Relaxed crystal structures

Nd2PbO (P4/nmm), relaxed in HSE06:
{"group": "P4/nmm", "origin": 2, "cell": {"a": 4.676, "c": 9.171}, "sites": [["Nd", "2a", 0.75, 0.25, 0], ["Nd", "2c", 0.25, 0.25, 0.3342], ["Pb", "2c", 0.25, 0.25, 0.7024], ["O", "2c", 0.25, 0.25, 0.0758]]}

Nd2PbO (I-42d), relaxed in HSE06:
{"group": "I-42d", "cell": {"a": 7.187, "c": 8.212}, "sites": [["O", "4a", 0, 0, 0], ["Pb", "4b", 0, 0, 0.5], ["Nd", "8d", 0.1509, 0.25, 0.125]]}

Ge2Te3 (C2/c), relaxed in HSE06:
{"group": "C2/c", "cell": {"a": 8.967, "b": 12.5, "c": 14.026, "beta": 94.04}, "sites": [["Ge", "8f", 0.1262, 0.6804, 0.2215], ["Ge", "8f", 0.1261, 0.9934, 0.2208], ["Te", "8f", 0.3202, 0.6698, 0.3672], ["Te", "8f", 0.3198, 0.0041, 0.3667], ["Te", "8f", 0.1466, 0.8366, 0.1018]]}

LaInO (Cmcm), relaxed in HSE06:
{"group": "Cmcm", "cell": {"a": 3.975, "b": 15.93, "c": 4.536}, "sites": [["La", "4c", 0, 0.1793, 0.25], ["In", "4c", 0, 0.4528, 0.25], ["O", "4c", 0, 0.7544, 0.25]]}
